Relaxed structures: Zr2Nb3Fe

In Zr2Nb3Fe, a fraction x of the Nb atoms was replaced by Ta. Every composition used one cell of 6 atoms with 3 of these sites, and the atoms and the lattice relaxed.

Zr2Nb3Fe (R-3m), relaxed in BEEF-vdW (VASP):
{"group": "R-3m", "cell": {"a": 5.59, "c": 12.468}, "sites": [["Fe", "3a", 0, 0, 0], ["Nb", "9d", 0, 0.5, 0.5], ["Zr", "6c", 0, 0, 0.3746]]}

Zr2TaNb2Fe (C2/m), relaxed in PBEsol (VASP) (doubtful: the result may have an error that comes from the set-up or the analysis):
{"group": "C2/m", "cell": {"a": 8.795, "b": 5.503, "c": 5.197, "beta": 120.5}, "sites": [["Fe", "2a", 0, 0, 0], ["Nb", "4e", 0.25, 0.25, 0], ["Ta", "2c", 0, 0, 0.5], ["Zr", "4i", 0.125, 0.5, 0.3743]]}

Zr2TaNb2Fe (C2/m), relaxed in BEEF-vdW (VASP) (doubtful: the result may have an error that comes from the set-up or the analysis):
{"group": "C2/m", "cell": {"a": 8.907, "b": 5.575, "c": 5.265, "beta": 120.43}, "sites": [["Fe", "2a", 0, 0, 0], ["Nb", "4e", 0.25, 0.25, 0], ["Ta", "2c", 0, 0, 0.5], ["Zr", "4i", 0.1249, 0.5, 0.3745]]}

Zr2Ta2NbFe (C2/m), relaxed in BEEF-vdW (VASP) (doubtful: the result may have an error that comes from the set-up or the analysis):
{"group": "C2/m", "cell": {"a": 8.869, "b": 5.642, "c": 5.248, "beta": 120.7}, "sites": [["Fe", "2a", 0, 0, 0], ["Nb", "2c", 0, 0, 0.5], ["Ta", "4e", 0.25, 0.25, 0], ["Zr", "4i", 0.1249, 0.5, 0.3755]]}

Zr2Ta3Fe (R-3m), relaxed in PBEsol (VASP):
{"group": "R-3m", "cell": {"a": 5.554, "c": 12.219}, "sites": [["Fe", "3a", 0, 0, 0], ["Ta", "9d", 0, 0.5, 0.5], ["Zr", "6c", 0, 0, 0.3754]]}

Zr2Ta3Fe (R-3m), relaxed in BEEF-vdW (VASP):
{"group": "R-3m", "cell": {"a": 5.63, "c": 12.358}, "sites": [["Fe", "3a", 0, 0, 0], ["Ta", "9d", 0, 0.5, 0.5], ["Zr", "6c", 0, 0, 0.3755]]}
